Relaxed structures: Pmc21 AlInN2(010) [wurtzite (10-10)] on Fm-3m BaO(100)

5 cells of AlInN2(010) on 6 of BaO(100), with [001] along [001]; the film is strained by +2.8% and +0.7% in the plane and −1.0% along its normal. The learned potential PET-MAD placed the film on the substrate, for up to three pairs of terminations. DFT then relaxed up to 6 Å on each side of the interface, with the rest of the substrate held and the rest of the film rigid, and the same atoms of each slab alone.

The interface (40 Al, 42 Ba, 40 In, 80 N and 42 O atoms), relaxed in r2SCAN+rVV10:
244
Lattice="3.9007 3.9007 0 -11.702 11.702 0 0 0 53.76" pbc="T T F"
Ba -0.001 3.9 6.82
Ba 3.9 3.899 6.82
Ba -3.901 7.8 6.82
Ba -0.001 7.8 6.82
Ba -7.802 11.701 6.82
Ba -3.901 11.701 6.82
O -1.955 5.843 6.958
O 1.946 5.843 6.958
O -5.856 9.743 6.958
O -1.955 9.743 6.958
O -9.757 13.644 6.958
O -5.856 13.644 6.958
Ba -1.947 1.954 9.549
Ba 1.953 1.954 9.549
O -0.007 3.905 9.491
O 3.893 3.905 9.491
Ba -5.848 5.855 9.549
Ba -1.947 5.855 9.549
O -3.908 7.806 9.491
O -0.007 7.806 9.491
Ba -9.749 9.755 9.549
Ba -5.848 9.755 9.549
O -7.809 11.706 9.491
O -3.908 11.706 9.491
Ba 0 0 12.329
O -1.95 1.95 12.329
O 1.95 1.95 12.329
Ba -3.901 3.901 12.329
Ba 0 3.901 12.329
O -5.851 5.851 12.329
O -1.95 5.851 12.329
Ba -7.801 7.801 12.329
Ba -3.901 7.801 12.329
O -9.752 9.752 12.329
O -5.851 9.752 12.329
Ba -7.801 11.702 12.329
O 0 0 15.088
Ba -1.95 1.95 15.088
Ba 1.95 1.95 15.088
O -3.901 3.901 15.088
O 0 3.901 15.088
Ba -5.851 5.851 15.088
Ba -1.95 5.851 15.088
O -7.801 7.801 15.088
O -3.901 7.801 15.088
Ba -9.752 9.752 15.088
Ba -5.851 9.752 15.088
O -7.801 11.702 15.088
Ba 0 0 17.846
O -1.95 1.95 17.846
O 1.95 1.95 17.846
Ba -3.901 3.901 17.846
Ba 0 3.901 17.846
O -5.851 5.851 17.846
O -1.95 5.851 17.846
Ba -7.801 7.801 17.846
Ba -3.901 7.801 17.846
O -9.752 9.752 17.846
O -5.851 9.752 17.846
Ba -7.801 11.702 17.846
O 0.097 3.994 20.509
O -3.788 7.903 20.505
O -7.717 11.79 20.518
O 0.006 0.025 20.633
Ba -1.942 1.961 20.55
Ba 1.965 1.968 20.617
Ba -1.937 5.843 20.626
Ba -5.844 5.862 20.582
Ba -9.748 9.766 20.558
Ba -5.857 9.768 20.64
O -0.021 7.784 20.768
O -3.935 11.705 20.778
O -2.191 5.67 23.078
O -5.923 9.413 23.084
O -9.816 13.583 23.111
Ba -0.002 0.047 23.272
Ba -3.877 3.915 23.39
Ba -7.763 7.818 23.398
Ba -3.887 7.783 23.642
Ba 0.022 3.905 23.853
Ba -7.856 11.789 23.882
O -5.802 5.913 24.012
O -1.726 1.875 24.165
O -9.893 10.046 24.187
In 2.503 5.079 26.228
In -2.108 9.675 26.171
In -6.715 14.297 26.237
N 1.031 3.514 26.337
N -3.631 8.162 26.317
N -8.281 12.826 26.341
N -1.266 5.799 26.359
N -6.007 10.533 26.352
In 0.17 7.24 26.736
In -4.562 11.971 26.72
Al 1.859 1.953 27.053
Al -2.829 6.639 27.112
Al -5.16 8.967 27.097
N 0.473 0.567 27.164
Al -0.457 4.282 27.21
Al -7.516 11.338 27.218
N -4.213 5.305 27.302
N -6.496 7.58 27.286
N -1.797 2.932 27.405
N -8.863 9.997 27.412
N 2.447 2.541 28.825
Al 3.797 3.892 28.935
N 0.138 4.909 28.923
N -2.213 7.241 28.86
N -4.559 9.583 28.85
N -6.887 11.934 28.927
Al -0.9 8.619 29.045
Al -3.181 10.897 29.036
Al 1.513 6.217 29.099
Al -5.579 13.307 29.102
N -0.834 1.538 29.862
In 0.717 3.111 29.928
N -3.221 3.912 29.853
In -1.651 5.476 29.935
N -5.541 6.261 29.875
In -3.977 7.824 29.921
N -7.884 8.574 29.853
In -6.32 10.143 29.935
N -10.259 10.962 29.863
In -8.686 12.513 29.929
N 1.078 3.508 32.038
In 2.639 5.078 31.958
N -1.263 5.848 32.038
In 0.299 7.418 31.958
N -3.603 8.189 32.038
In -2.042 9.758 31.958
N -5.944 10.529 32.038
In -4.382 12.099 31.958
N -8.284 12.869 32.038
In -6.722 14.439 31.958
Al 1.863 1.956 32.884
Al -0.478 4.296 32.884
Al -2.818 6.637 32.884
Al -5.159 8.977 32.884
Al -7.499 11.318 32.884
N 0.508 0.611 33.028
N -1.832 2.952 33.028
N -4.172 5.292 33.028
N -6.513 7.633 33.028
N -8.853 9.973 33.028
N 2.461 2.561 34.572
N 0.121 4.901 34.572
N -2.219 7.242 34.572
N -4.56 9.582 34.572
N -6.9 11.923 34.572
Al 3.813 3.906 34.717
Al 1.473 6.247 34.717
Al -0.867 8.587 34.717
Al -3.208 10.928 34.717
Al -5.548 13.268 34.717
N -0.872 1.558 35.562
In 0.691 3.125 35.642
N -3.213 3.898 35.562
In -1.65 5.465 35.642
N -5.553 6.238 35.562
In -3.99 7.806 35.642
N -7.894 8.579 35.562
In -6.331 10.146 35.642
N -10.234 10.919 35.562
In -8.671 12.487 35.642
N 1.078 3.508 37.743
In 2.639 5.078 37.663
N -1.263 5.848 37.743
In 0.299 7.418 37.663
N -3.603 8.189 37.743
In -2.042 9.758 37.663
N -5.944 10.529 37.743
In -4.382 12.099 37.663
N -8.284 12.869 37.743
In -6.722 14.439 37.663
Al 1.863 1.956 38.589
Al -0.478 4.296 38.589
Al -2.818 6.637 38.589
Al -5.159 8.977 38.589
Al -7.499 11.318 38.589
N 0.508 0.611 38.733
N -1.832 2.952 38.733
N -4.172 5.292 38.733
N -6.513 7.633 38.733
N -8.853 9.973 38.733
N 2.461 2.561 40.277
N 0.121 4.901 40.277
N -2.219 7.242 40.277
N -4.56 9.582 40.277
N -6.9 11.923 40.277
Al 3.813 3.906 40.422
Al 1.473 6.247 40.422
Al -0.867 8.587 40.422
Al -3.208 10.928 40.422
Al -5.548 13.268 40.422
N -0.872 1.558 41.267
In 0.691 3.125 41.347
N -3.213 3.898 41.267
In -1.65 5.465 41.347
N -5.553 6.238 41.267
In -3.99 7.806 41.347
N -7.894 8.579 41.267
In -6.331 10.146 41.347
N -10.234 10.919 41.267
In -8.671 12.487 41.347
N 1.088 3.519 43.437
In 2.656 5.088 43.372
N -1.253 5.859 43.437
In 0.316 7.428 43.372
N -3.593 8.2 43.437
In -2.025 9.768 43.372
N -5.934 10.54 43.437
In -4.365 12.109 43.372
N -8.274 12.88 43.437
In -6.706 14.449 43.372
Al 1.861 1.951 44.228
Al -0.48 4.291 44.228
Al -2.82 6.632 44.228
Al -5.161 8.972 44.228
Al -7.501 11.313 44.228
N 0.517 0.608 44.436
N -1.824 2.949 44.436
N -4.164 5.289 44.436
N -6.505 7.63 44.436
N -8.845 9.97 44.436
N 2.454 2.543 45.973
N 0.114 4.883 45.973
N -2.227 7.224 45.973
N -4.567 9.564 45.973
N -6.907 11.905 45.973
Al 3.806 3.896 46.199
Al 1.466 6.237 46.199
Al -0.874 8.577 46.199
Al -3.215 10.917 46.199
Al -5.555 13.258 46.199
In 0.542 2.968 46.773
In -1.799 5.309 46.773
In -4.139 7.649 46.773
In -6.48 9.989 46.773
In -8.82 12.33 46.773
N -0.904 1.528 46.946
N -3.244 3.868 46.946
N -5.584 6.208 46.946
N -7.925 8.549 46.946
N -10.265 10.889 46.946

The strained slab of Pmc21 AlInN2(010) [wurtzite (10-10)] alone (40 Al, 40 In and 80 N atoms), relaxed in r2SCAN+rVV10:
160
Lattice="3.9007 3.9007 0 -11.702 11.702 0 0 0 33.6" pbc="T T F"
N 1.051 3.491 6.51
N -1.289 5.831 6.51
N -3.63 8.172 6.51
N -5.97 10.512 6.51
N -8.311 12.852 6.51
In 2.5 4.94 6.655
In 0.16 7.28 6.655
In -2.18 9.62 6.655
In -4.521 11.961 6.655
In -6.861 14.301 6.655
Al 1.861 1.96 7.244
Al -0.48 4.301 7.244
Al -2.82 6.641 7.244
Al -5.161 8.981 7.244
Al -7.501 11.321 7.244
N 0.506 0.605 7.474
N -1.834 2.946 7.474
N -4.175 5.286 7.474
N -6.515 7.626 7.474
N -8.855 9.967 7.474
N 2.468 2.567 9.019
N 0.128 4.908 9.019
N -2.213 7.248 9.019
N -4.553 9.588 9.019
N -6.894 11.929 9.019
Al 3.81 3.91 9.212
Al 1.47 6.25 9.212
Al -0.871 8.591 9.212
Al -3.211 10.931 9.212
Al -5.552 13.271 9.212
N -0.863 1.578 10.012
N -3.203 3.918 10.012
N -5.544 6.259 10.012
N -7.884 8.599 10.012
N -10.224 10.939 10.012
In 0.705 3.144 10.07
In -1.636 5.485 10.07
In -3.976 7.825 10.07
In -6.317 10.165 10.07
In -8.657 12.506 10.07
In 2.641 5.085 12.106
In 0.3 7.426 12.106
In -2.04 9.766 12.106
In -4.381 12.106 12.106
In -6.721 14.447 12.106
N 1.079 3.515 12.186
N -1.262 5.856 12.186
N -3.602 8.196 12.186
N -5.942 10.537 12.186
N -8.283 12.877 12.186
Al 1.864 1.963 13.032
Al -0.477 4.304 13.032
Al -2.817 6.644 13.032
Al -5.157 8.985 13.032
Al -7.498 11.325 13.032
N 0.51 0.619 13.176
N -1.831 2.959 13.176
N -4.171 5.3 13.176
N -6.511 7.64 13.176
N -8.852 9.98 13.176
N 2.463 2.568 14.72
N 0.122 4.909 14.72
N -2.218 7.249 14.72
N -4.559 9.59 14.72
N -6.899 11.93 14.72
Al 3.815 3.914 14.865
Al 1.474 6.254 14.865
Al -0.866 8.595 14.865
Al -3.207 10.935 14.865
Al -5.547 13.276 14.865
N -0.871 1.565 15.711
N -3.212 3.905 15.711
N -5.552 6.246 15.711
N -7.892 8.586 15.711
N -10.233 10.927 15.711
In 0.692 3.133 15.791
In -1.649 5.473 15.791
In -3.989 7.813 15.791
In -6.329 10.154 15.791
In -8.67 12.494 15.791
In 2.641 5.085 17.811
In 0.3 7.426 17.811
In -2.04 9.766 17.811
In -4.381 12.106 17.811
In -6.721 14.447 17.811
N 1.079 3.515 17.891
N -1.262 5.856 17.891
N -3.602 8.196 17.891
N -5.942 10.537 17.891
N -8.283 12.877 17.891
Al 1.864 1.963 18.737
Al -0.477 4.304 18.737
Al -2.817 6.644 18.737
Al -5.157 8.985 18.737
Al -7.498 11.325 18.737
N 0.51 0.619 18.881
N -1.831 2.959 18.881
N -4.171 5.3 18.881
N -6.511 7.64 18.881
N -8.852 9.98 18.881
N 2.463 2.568 20.425
N 0.122 4.909 20.425
N -2.218 7.249 20.425
N -4.559 9.59 20.425
N -6.899 11.93 20.425
Al 3.815 3.914 20.57
Al 1.474 6.254 20.57
Al -0.866 8.595 20.57
Al -3.207 10.935 20.57
Al -5.547 13.276 20.57
N -0.871 1.565 21.416
N -3.212 3.905 21.416
N -5.552 6.246 21.416
N -7.892 8.586 21.416
N -10.233 10.927 21.416
In 0.692 3.133 21.495
In -1.649 5.473 21.495
In -3.989 7.813 21.495
In -6.329 10.154 21.495
In -8.67 12.494 21.495
In 2.657 5.095 23.52
In 0.317 7.436 23.52
In -2.024 9.776 23.52
In -4.364 12.116 23.52
In -6.704 14.457 23.52
N 1.089 3.526 23.585
N -1.251 5.867 23.585
N -3.592 8.207 23.585
N -5.932 10.547 23.585
N -8.273 12.888 23.585
Al 1.862 1.958 24.376
Al -0.478 4.299 24.376
Al -2.819 6.639 24.376
Al -5.159 8.98 24.376
Al -7.5 11.32 24.376
N 0.518 0.616 24.584
N -1.823 2.956 24.584
N -4.163 5.297 24.584
N -6.503 7.637 24.584
N -8.844 9.977 24.584
N 2.456 2.55 26.122
N 0.115 4.891 26.122
N -2.225 7.231 26.122
N -4.566 9.572 26.122
N -6.906 11.912 26.122
Al 3.808 3.904 26.348
Al 1.467 6.244 26.348
Al -0.873 8.585 26.348
Al -3.214 10.925 26.348
Al -5.554 13.265 26.348
In 0.543 2.976 26.921
In -1.798 5.316 26.921
In -4.138 7.656 26.921
In -6.478 9.997 26.921
In -8.819 12.337 26.921
N -0.902 1.535 27.094
N -3.243 3.876 27.094
N -5.583 6.216 27.094
N -7.924 8.556 27.094
N -10.264 10.897 27.094
